Relaxed structures from a DFT study of a vacancy of Si in free-standing monolayer MoSi2N4

They can include metastable forms and reference structures, such as a clean host or a free molecule. Learned potentials proposed many of the starting structures, and made any amorphous part.

A slab (Mo36N144Si71, charge +1, net moment 1 μB), relaxed in r2SCAN+rVV10:
251
Lattice="17.3378 0 0 -8.6689 15.015 0 0 0 23" pbc="T T F"
N 1.445 0.835 7.928
N 4.338 0.835 7.94
N 7.226 0.834 7.947
N 15.892 0.834 7.935
N 0.001 3.337 7.928
N 2.895 3.34 7.929
N 5.784 3.339 7.943
N 8.674 3.338 7.949
N 14.447 3.335 7.944
N 1.447 5.842 7.94
N 4.339 5.843 7.943
N 7.23 5.843 7.948
N 2.89 8.344 7.947
N 5.783 8.346 7.949
N 8.667 13.347 7.943
N 10.115 0.834 7.952
N 13.002 0.832 7.952
N 11.562 3.336 7.955
N -1.446 5.838 7.951
N 10.118 5.841 7.955
N 13.005 5.838 7.959
N -2.892 8.339 7.961
N -0.002 8.34 7.953
N 8.673 8.345 7.955
N 11.559 8.342 7.961
N -4.338 10.844 7.96
N -1.448 10.843 7.955
N 1.443 10.844 7.952
N 4.335 10.846 7.952
N 7.225 10.847 7.955
N 10.113 10.846 7.959
N -5.781 13.347 7.951
N -2.892 13.346 7.953
N -0.001 13.346 7.952
N 2.889 13.347 7.954
N 5.777 13.347 7.952
Si 0 1.669 8.422
Si 2.89 1.67 8.411
Si 5.782 1.67 8.431
Si 8.671 1.669 8.437
Si 11.559 1.668 8.443
Si 14.448 1.666 8.427
Si -1.443 4.167 8.422
Si 1.447 4.171 8.411
Si 4.339 4.174 8.427
Si 7.23 4.174 8.434
Si 10.117 4.172 8.441
Si 13.005 4.169 8.445
Si -2.889 6.671 8.447
Si 0.001 6.672 8.437
Si 2.892 6.676 8.431
Si 5.784 6.677 8.434
Si 8.674 6.676 8.441
Si 11.561 6.674 8.448
Si -1.446 9.174 8.444
Si 1.444 9.176 8.438
Si 4.336 9.178 8.437
Si 7.227 9.179 8.441
Si 10.115 9.178 8.448
Si -5.781 11.68 8.447
Si -2.892 11.678 8.444
Si -0.002 11.677 8.441
Si 2.888 11.678 8.441
Si 5.779 11.679 8.443
Si 8.668 11.681 8.444
Si -7.227 14.184 8.422
Si -4.335 14.182 8.437
Si -1.445 14.181 8.438
Si 1.444 14.18 8.441
Si 4.333 14.18 8.445
Si 7.222 14.182 8.427
Si -4.335 9.176 8.45
N -0.001 1.668 10.158
N 2.883 1.682 10.152
N 5.779 1.671 10.17
N 8.669 1.669 10.175
N 11.562 1.668 10.181
N 14.456 1.675 10.168
N -1.447 4.146 10.163
N 1.453 4.159 10.152
N 4.339 4.174 10.166
N 7.231 4.175 10.172
N 10.121 4.174 10.179
N 13.011 4.167 10.185
N -2.885 6.664 10.187
N 0.001 6.66 10.175
N 2.892 6.672 10.17
N 5.786 6.678 10.172
N 8.678 6.679 10.179
N 11.567 6.675 10.187
N -4.334 9.176 10.189
N -1.446 9.17 10.182
N 1.443 9.171 10.176
N 4.335 9.176 10.175
N 7.23 9.181 10.179
N 10.119 9.182 10.187
N -5.785 11.687 10.187
N -2.895 11.68 10.182
N -0.004 11.676 10.179
N 2.887 11.677 10.179
N 5.78 11.682 10.181
N 8.669 11.688 10.185
N -7.247 14.191 10.163
N -4.346 14.189 10.175
N -1.45 14.182 10.176
N 1.442 14.18 10.179
N 4.337 14.182 10.183
N 7.233 14.185 10.168
Mo 2.87 0.019 11.408
Mo 5.773 0.005 11.414
Mo 8.664 0 11.418
Mo 14.459 0.007 11.425
Mo 17.327 0.013 11.399
Mo 1.444 2.502 11.387
Mo 4.337 2.506 11.409
Mo 7.225 2.506 11.414
Mo 10.114 2.504 11.418
Mo 13.008 2.497 11.428
Mo 15.899 2.486 11.399
Mo -2.88 4.992 11.428
Mo 0.006 4.979 11.408
Mo 2.894 5.005 11.409
Mo 5.786 5.009 11.41
Mo 8.676 5.009 11.418
Mo 11.567 5.003 11.426
Mo -4.327 7.505 11.432
Mo -1.44 7.497 11.422
Mo 1.446 7.5 11.414
Mo 4.338 7.507 11.414
Mo 7.231 7.512 11.418
Mo 10.122 7.512 11.427
Mo -5.777 10.018 11.432
Mo -2.89 10.01 11.426
Mo -0.002 10.006 11.42
Mo 2.888 10.006 11.418
Mo 5.78 10.01 11.418
Mo 8.672 10.019 11.426
Mo -7.231 12.528 11.427
Mo -4.341 12.522 11.422
Mo -1.45 12.513 11.42
Mo 1.441 12.51 11.42
Mo 4.332 12.512 11.421
Mo 7.222 12.52 11.428
Mo 2.888 15.013 11.421
N 2.861 1.688 12.639
N -1.409 4.109 12.649
N 1.448 4.136 12.64
N 4.345 4.177 12.648
N -7.26 14.243 12.649
N 5.774 1.673 12.654
N 8.663 1.671 12.658
N 11.552 1.668 12.657
N 14.482 1.66 12.668
N 7.229 4.175 12.655
N 10.118 4.171 12.662
N 13.012 4.163 12.667
N 0.007 6.65 12.653
N -2.874 6.657 12.67
N 2.891 6.667 12.654
N 5.785 6.676 12.655
N 8.675 6.677 12.663
N 11.568 6.673 12.671
N -4.33 9.179 12.673
N -1.443 9.169 12.663
N 1.443 9.166 12.659
N 4.334 9.17 12.658
N 7.226 9.179 12.662
N 10.118 9.184 12.671
N -5.785 11.7 12.67
N -2.895 11.684 12.663
N -0.006 11.675 12.661
N 2.884 11.673 12.661
N 5.775 11.673 12.657
N 8.666 11.69 12.667
N -4.352 14.199 12.653
N -1.454 14.184 12.659
N 1.438 14.179 12.661
N 4.333 14.18 12.662
N 7.234 14.214 12.668
N 0.217 1.794 14.306
Si 14.46 1.615 14.443
Si 2.895 1.727 14.375
Si 5.774 1.679 14.394
Si 8.659 1.669 14.397
Si 11.543 1.662 14.4
Si -1.41 4.05 14.381
Si 1.499 4.147 14.375
Si 4.373 4.194 14.384
Si 7.241 4.178 14.394
Si 10.123 4.171 14.402
Si 13.019 4.15 14.41
Si -2.867 6.629 14.412
Si 0.005 6.634 14.389
Si 2.896 6.664 14.394
Si 5.794 6.684 14.394
Si 8.681 6.68 14.402
Si 11.571 6.671 14.411
Si -4.334 9.177 14.413
Si -1.448 9.16 14.402
Si 1.436 9.16 14.397
Si 4.33 9.168 14.397
Si 7.229 9.184 14.402
Si 10.117 9.188 14.411
Si -5.806 11.721 14.412
Si -2.906 11.684 14.402
Si -0.014 11.671 14.4
Si 2.877 11.669 14.401
Si 5.766 11.668 14.399
Si 8.658 11.702 14.41
Si -4.366 14.205 14.389
Si -1.463 14.182 14.397
Si 1.43 14.175 14.401
Si 4.322 14.174 14.408
Si 7.184 14.218 14.443
Si -7.312 14.272 14.381
N 1.338 1.03 14.819
N 0.117 3.147 14.819
N 7.209 0.837 14.884
N 10.093 0.83 14.884
N 12.959 0.825 14.879
N 4.309 0.859 14.877
N 5.797 3.346 14.881
N 8.675 3.338 14.885
N 11.561 3.332 14.887
N 14.458 3.306 14.887
N 2.943 3.368 14.879
N -1.41 5.746 14.874
N 1.454 5.805 14.877
N 7.234 5.845 14.884
N 10.122 5.84 14.891
N 13.014 5.822 14.896
N 4.351 5.851 14.881
N -2.885 8.314 14.891
N -0.005 8.309 14.881
N 2.884 8.328 14.884
N 5.783 8.347 14.885
N 8.674 8.348 14.891
N 11.56 8.343 14.898
N -1.461 10.835 14.886
N 1.43 10.829 14.885
N 4.32 10.829 14.884
N 7.221 10.849 14.887
N -4.356 10.862 14.891
N 10.104 10.862 14.896
N -0.021 13.341 14.885
N 2.87 13.335 14.885
N 5.749 13.313 14.879
N -5.843 13.424 14.874
N -2.921 13.359 14.881
N 8.648 13.371 14.887
N 15.736 0.743 15.072

A slab (Mo36N144Si71, charge +1, net moment 3 μB), relaxed in r2SCAN+rVV10:
251
Lattice="17.3378 0 0 -8.6689 15.015 0 0 0 23" pbc="T T F"
N 4.345 0.831 7.94
N 7.243 0.829 7.948
N 5.788 3.337 7.948
N -4.32 10.831 7.948
N 10.118 10.836 7.948
N -5.771 13.34 7.94
N -2.872 13.337 7.945
N 1.443 0.836 7.988
N 10.135 0.833 7.977
N 13.028 0.837 8.008
N 15.914 0.837 8.033
N 0.008 3.317 8.033
N 2.893 3.339 7.962
N 8.682 3.334 7.963
N 11.574 3.333 7.986
N 14.462 3.329 8.011
N -1.435 5.817 8.008
N 1.448 5.828 7.986
N 4.338 5.842 7.953
N 7.23 5.838 7.955
N 10.123 5.834 7.967
N 13.015 5.828 7.986
N -2.877 8.324 7.977
N 0.008 8.325 7.984
N 2.893 8.337 7.967
N 5.781 8.341 7.955
N 8.673 8.337 7.955
N 11.567 8.332 7.963
N -1.43 10.831 7.966
N 1.456 10.838 7.973
N 4.34 10.844 7.967
N 7.223 10.84 7.953
N 0.019 13.341 7.966
N 2.908 13.348 7.984
N 5.791 13.35 7.986
N 8.669 13.343 7.962
Si 2.9 1.668 8.435
Si 5.795 1.666 8.426
Si 4.343 4.174 8.436
Si 7.234 4.17 8.444
Si 5.784 6.673 8.443
Si 8.675 6.67 8.447
Si 7.227 9.172 8.443
Si 10.12 9.168 8.444
Si -5.769 11.667 8.426
Si -2.877 11.668 8.441
Si 8.67 11.67 8.436
Si -7.218 14.173 8.435
Si -4.321 14.173 8.417
Si -1.429 14.175 8.441
Si 0.016 1.659 8.549
Si 8.684 1.666 8.45
Si 11.575 1.668 8.48
Si 14.467 1.667 8.507
Si -1.434 4.155 8.507
Si 1.454 4.164 8.485
Si 10.124 4.168 8.46
Si 13.015 4.165 8.485
Si -2.88 6.66 8.48
Si 0.008 6.66 8.485
Si 2.894 6.67 8.457
Si 11.567 6.666 8.46
Si -4.324 9.164 8.45
Si -1.435 9.164 8.464
Si 1.451 9.169 8.463
Si 4.338 9.174 8.451
Si 0.012 11.672 8.457
Si 2.899 11.676 8.463
Si 5.785 11.676 8.457
Si 1.46 14.179 8.464
Si 4.35 14.181 8.485
Si 7.235 14.177 8.485
N 2.91 1.669 10.169
N 5.808 1.666 10.162
N 8.683 1.667 10.189
N 11.578 1.671 10.217
N 1.448 4.165 10.222
N 4.343 4.19 10.173
N 7.236 4.173 10.181
N 10.124 4.168 10.198
N 13.017 4.163 10.224
N -2.881 6.656 10.217
N 0.001 6.656 10.223
N 2.89 6.673 10.195
N 5.783 6.677 10.181
N 8.674 6.671 10.185
N 11.567 6.666 10.198
N -4.326 9.165 10.189
N -1.438 9.165 10.202
N 1.445 9.17 10.201
N 4.333 9.177 10.189
N 7.223 9.171 10.18
N 10.118 9.165 10.181
N -5.762 11.655 10.162
N -2.878 11.668 10.18
N 0.006 11.675 10.195
N 2.895 11.681 10.201
N 5.78 11.679 10.195
N 8.657 11.662 10.173
N -7.214 14.163 10.169
N -4.311 14.168 10.156
N -1.43 14.177 10.18
N 1.458 14.181 10.202
N 4.35 14.189 10.223
N 7.231 14.182 10.222
N 0.029 1.652 10.309
N 14.486 1.682 10.252
N -1.438 4.132 10.251
Mo 8.676 0.001 11.433
Mo 4.378 2.516 11.387
Mo 7.237 2.503 11.421
Mo 10.12 2.502 11.442
Mo 2.899 5.009 11.44
Mo 5.789 5.012 11.42
Mo 8.674 5.005 11.429
Mo 11.562 5.003 11.448
Mo -4.33 7.503 11.442
Mo 1.446 7.503 11.448
Mo 4.338 7.508 11.428
Mo 7.227 7.506 11.424
Mo 10.117 7.503 11.429
Mo -5.773 9.999 11.421
Mo -2.886 10.004 11.433
Mo 0.003 10.007 11.441
Mo 2.891 10.01 11.438
Mo 5.781 10.007 11.428
Mo 8.668 9.999 11.42
Mo -4.325 12.503 11.411
Mo -1.44 12.51 11.427
Mo 1.449 12.512 11.441
Mo 4.339 12.515 11.448
Mo 7.226 12.503 11.44
Mo 10.124 12.469 11.387
Mo -5.74 14.993 11.38
Mo -2.877 15.012 11.411
Mo 11.566 0.001 11.455
Mo 14.473 0.005 11.478
Mo -1.437 2.498 11.534
Mo 1.51 2.497 11.493
Mo 13.015 2.505 11.479
Mo 0.008 4.981 11.478
Mo 14.452 4.994 11.479
Mo -1.442 7.501 11.455
Mo -8.631 14.962 11.493
N 3.01 1.687 12.588
N -7.18 14.068 12.588
N -4.331 14.179 12.644
N 5.786 1.669 12.654
N 8.664 1.669 12.674
N 11.551 1.672 12.694
N 14.458 1.668 12.735
N -1.439 4.164 12.735
N 1.468 4.168 12.706
N 4.352 4.174 12.659
N 7.226 4.172 12.664
N 10.109 4.173 12.68
N 12.995 4.176 12.708
N -2.897 6.678 12.694
N 0.002 6.67 12.7
N 2.902 6.678 12.676
N 5.784 6.675 12.666
N 8.668 6.674 12.668
N 11.555 6.677 12.68
N -4.337 9.18 12.674
N -1.446 9.179 12.683
N 1.445 9.176 12.683
N 4.337 9.175 12.671
N 7.225 9.171 12.666
N 10.114 9.174 12.664
N -5.776 11.673 12.654
N -2.892 11.68 12.665
N -0.004 11.681 12.677
N 2.89 11.678 12.683
N 5.782 11.665 12.675
N 8.675 11.662 12.659
N -1.447 14.182 12.665
N 1.442 14.181 12.683
N 4.338 14.181 12.7
N 7.238 14.162 12.706
N 0.556 1.348 13.019
N 1.237 0.955 14.227
Si 2.838 1.737 14.294
Si -7.309 14.192 14.294
Si 5.737 1.679 14.399
Si 8.641 1.673 14.416
Si 11.535 1.675 14.441
Si 4.321 4.183 14.404
Si 7.212 4.174 14.405
Si 10.101 4.176 14.422
Si -2.907 6.691 14.441
Si 2.886 6.688 14.42
Si 5.775 6.678 14.407
Si 8.662 6.678 14.409
Si 11.548 6.682 14.422
Si -4.352 9.198 14.416
Si -1.458 9.188 14.426
Si 1.434 9.182 14.426
Si 4.328 9.18 14.412
Si 7.219 9.177 14.407
Si 10.105 9.185 14.405
Si -5.809 11.71 14.399
Si -2.912 11.697 14.407
Si -0.016 11.688 14.419
Si 2.879 11.685 14.426
Si 5.765 11.674 14.42
Si 8.651 11.685 14.404
Si -4.381 14.208 14.385
Si -1.472 14.191 14.407
Si 1.428 14.187 14.426
Si 14.468 1.657 14.523
Si -1.425 4.16 14.523
Si 1.385 4.184 14.483
Si 12.998 4.174 14.456
Si -0.014 6.671 14.453
Si 4.33 14.194 14.453
Si 7.183 14.227 14.483
N 7.183 0.843 14.891
N 10.077 0.84 14.907
N 12.949 0.845 14.926
N 4.253 0.862 14.864
N 5.764 3.343 14.887
N 8.651 3.341 14.898
N 11.535 3.347 14.917
N 2.88 3.351 14.878
N 14.421 3.353 14.944
N 4.334 5.848 14.892
N 7.218 5.842 14.892
N 10.101 5.847 14.901
N -1.48 5.881 14.927
N 1.46 5.884 14.915
N 12.983 5.855 14.917
N 5.775 8.344 14.893
N 8.663 8.346 14.892
N -2.913 8.371 14.907
N -0.013 8.358 14.91
N 2.887 8.357 14.901
N 11.546 8.356 14.898
N 4.321 10.839 14.901
N 7.217 10.84 14.892
N -4.363 10.876 14.891
N -1.468 10.863 14.9
N 1.429 10.853 14.905
N 10.101 10.855 14.887
N 5.748 13.311 14.915
N 8.652 13.348 14.878
N -5.844 13.404 14.864
N -2.932 13.371 14.882
N -0.028 13.357 14.9
N 2.869 13.35 14.91
N 15.741 0.755 15.06
N -0.007 3.508 15.059

A slab (Mo36N144Si71, charge +1, net moment 1 μB), relaxed in r2SCAN+rVV10:
251
Lattice="17.3378 0 0 -8.6689 15.015 0 0 0 23" pbc="T T F"
N 1.449 0.832 7.957
N 4.334 0.834 7.971
N 7.223 0.834 7.967
N 10.115 0.834 7.967
N 13.004 0.834 7.971
N 15.889 0.832 7.957
N 0 3.341 7.957
N 2.886 3.335 7.972
N 5.777 3.336 7.966
N 8.669 3.336 7.962
N 11.561 3.336 7.966
N 14.451 3.335 7.972
N -1.444 5.839 7.971
N 1.444 5.839 7.971
N 4.333 5.838 7.966
N 7.223 5.839 7.96
N 10.114 5.839 7.96
N 13.005 5.838 7.966
N -2.889 8.341 7.967
N 0 8.342 7.968
N 2.889 8.341 7.967
N 5.779 8.342 7.962
N 8.669 8.343 7.96
N 11.559 8.342 7.962
N -4.335 10.845 7.967
N -1.445 10.844 7.968
N 1.445 10.844 7.968
N 4.335 10.845 7.967
N 7.224 10.847 7.967
N 10.113 10.847 7.967
N -5.779 13.348 7.971
N -2.89 13.347 7.969
N 0 13.347 7.968
N 2.89 13.347 7.969
N 5.779 13.348 7.971
N 8.669 13.35 7.972
Si 0 1.668 8.431
Si 7.223 4.171 8.449
Si 10.114 4.171 8.449
Si 5.779 6.673 8.449
Si 8.669 6.674 8.446
Si 11.559 6.673 8.449
Si 7.224 9.177 8.449
Si 10.114 9.177 8.449
Si 2.888 1.666 8.46
Si 5.778 1.668 8.456
Si 8.669 1.668 8.452
Si 11.56 1.668 8.456
Si 14.45 1.666 8.46
Si -1.442 4.171 8.46
Si 1.442 4.171 8.46
Si 4.332 4.169 8.455
Si 13.006 4.169 8.456
Si -2.889 6.673 8.456
Si 0 6.674 8.459
Si 2.889 6.673 8.456
Si -4.334 9.176 8.452
Si -1.445 9.176 8.456
Si 1.445 9.176 8.456
Si 4.334 9.176 8.452
Si -5.779 11.68 8.456
Si -2.89 11.679 8.456
Si 0 11.678 8.456
Si 2.89 11.679 8.456
Si 5.779 11.68 8.456
Si 8.669 11.682 8.456
Si -7.223 14.183 8.46
Si -4.334 14.181 8.459
Si -1.445 14.181 8.456
Si 1.445 14.181 8.456
Si 4.334 14.181 8.46
Si 7.223 14.183 8.461
N 0 1.668 10.16
N 2.89 1.663 10.201
N 5.778 1.668 10.195
N 8.669 1.668 10.19
N 11.56 1.667 10.195
N 14.447 1.663 10.201
N -1.44 4.175 10.201
N 1.44 4.175 10.201
N 4.328 4.167 10.195
N 7.223 4.171 10.187
N 10.115 4.171 10.188
N 13.01 4.168 10.195
N -2.888 6.673 10.195
N 0 6.677 10.198
N 2.888 6.673 10.195
N 5.778 6.673 10.188
N 8.669 6.674 10.185
N 11.559 6.673 10.188
N -4.334 9.176 10.191
N -1.444 9.177 10.195
N 1.444 9.177 10.195
N 4.334 9.176 10.191
N 7.224 9.177 10.188
N 10.113 9.177 10.188
N -5.779 11.68 10.195
N -2.889 11.678 10.195
N 0 11.678 10.195
N 2.889 11.679 10.195
N 5.779 11.68 10.195
N 8.669 11.686 10.195
N -7.219 14.183 10.202
N -4.331 14.179 10.198
N -1.444 14.18 10.195
N 1.444 14.18 10.195
N 4.331 14.179 10.198
N 7.218 14.183 10.202
Mo 0 0.015 11.444
Mo 5.781 -0.001 11.436
Mo 8.669 0.001 11.433
Mo 11.557 -0.001 11.436
Mo -1.432 2.495 11.443
Mo 1.432 2.495 11.443
Mo 4.334 2.499 11.437
Mo 7.224 2.504 11.429
Mo 10.113 2.504 11.429
Mo 13.004 2.499 11.438
Mo -2.886 5.006 11.438
Mo 0 5.01 11.442
Mo 2.886 5.006 11.437
Mo 5.778 5.005 11.428
Mo 8.669 5.006 11.425
Mo 11.56 5.005 11.428
Mo -4.335 7.507 11.429
Mo -1.445 7.509 11.436
Mo 1.444 7.509 11.436
Mo 4.335 7.507 11.429
Mo 7.224 7.507 11.425
Mo 10.113 7.507 11.426
Mo -5.78 10.009 11.429
Mo -2.891 10.01 11.433
Mo 0 10.01 11.435
Mo 2.891 10.009 11.433
Mo 5.78 10.009 11.429
Mo 8.669 10.012 11.428
Mo -7.221 12.515 11.438
Mo -4.333 12.512 11.436
Mo -1.445 12.512 11.435
Mo 1.445 12.513 11.435
Mo 4.333 12.512 11.436
Mo 7.221 12.515 11.438
Mo -5.775 15.013 11.443
Mo 5.775 15.013 11.443
N 0 1.668 12.551
N 2.889 1.659 12.677
N 5.785 1.671 12.67
N 8.669 1.671 12.668
N 11.552 1.671 12.67
N 14.448 1.659 12.678
N -1.436 4.175 12.678
N 1.436 4.175 12.677
N 4.336 4.172 12.669
N 7.225 4.173 12.665
N 10.113 4.173 12.665
N 13.002 4.172 12.669
N -2.894 6.678 12.67
N 0 6.678 12.677
N 2.894 6.678 12.67
N 5.781 6.673 12.665
N 8.669 6.673 12.664
N 11.556 6.673 12.665
N -4.337 9.174 12.668
N -1.446 9.177 12.674
N 1.445 9.177 12.674
N 4.337 9.174 12.668
N 7.225 9.174 12.665
N 10.112 9.174 12.665
N -5.778 11.672 12.67
N -2.889 11.677 12.674
N 0 11.678 12.674
N 2.889 11.677 12.674
N 5.778 11.672 12.67
N 8.669 11.677 12.669
N -7.216 14.186 12.678
N -4.33 14.178 12.677
N -1.443 14.181 12.674
N 1.443 14.181 12.674
N 4.33 14.178 12.678
N 7.216 14.186 12.678
Si 2.862 1.662 14.445
Si 5.781 1.671 14.416
Si 8.669 1.669 14.41
Si 11.557 1.671 14.416
Si 14.478 1.66 14.447
Si -1.427 4.151 14.445
Si 1.426 4.151 14.445
Si 4.33 4.169 14.415
Si 7.224 4.172 14.408
Si 10.114 4.172 14.408
Si 13.007 4.168 14.415
Si -2.893 6.674 14.416
Si 0 6.659 14.427
Si 2.893 6.674 14.416
Si 5.78 6.673 14.408
Si 8.669 6.674 14.406
Si 11.557 6.673 14.408
Si -4.335 9.176 14.411
Si -1.444 9.174 14.418
Si 1.444 9.174 14.418
Si 4.335 9.176 14.411
Si 7.225 9.175 14.408
Si 10.113 9.175 14.408
Si -5.781 11.676 14.416
Si -2.892 11.68 14.418
Si 0 11.679 14.418
Si 2.892 11.68 14.418
Si 5.78 11.676 14.416
Si 8.669 11.684 14.415
Si -7.232 14.209 14.447
Si -4.348 14.188 14.427
Si -1.447 14.182 14.418
Si 1.447 14.182 14.418
Si 4.348 14.189 14.428
Si 7.232 14.211 14.448
N 4.356 0.842 14.895
N 7.229 0.836 14.895
N 10.108 0.836 14.895
N 12.982 0.842 14.894
N 2.902 3.344 14.891
N 5.785 3.342 14.891
N 8.669 3.339 14.89
N 11.552 3.342 14.891
N 14.436 3.344 14.891
N 4.342 5.842 14.891
N 7.226 5.841 14.89
N 10.111 5.841 14.89
N 12.996 5.842 14.891
N -1.462 5.854 14.895
N 1.462 5.854 14.895
N -2.894 8.346 14.895
N 0 8.341 14.898
N 2.894 8.346 14.895
N 5.781 8.341 14.891
N 8.669 8.339 14.89
N 11.556 8.341 14.891
N -4.333 10.839 14.895
N -1.445 10.844 14.899
N 1.445 10.844 14.899
N 4.333 10.839 14.895
N 7.225 10.837 14.891
N 10.112 10.837 14.891
N -5.775 13.325 14.895
N -2.891 13.347 14.898
N 0 13.347 14.899
N 2.891 13.348 14.898
N 5.775 13.324 14.895
N 8.669 13.333 14.891
N 1.576 0.759 15.041
N 15.764 0.76 15.04
N 0 3.491 15.043
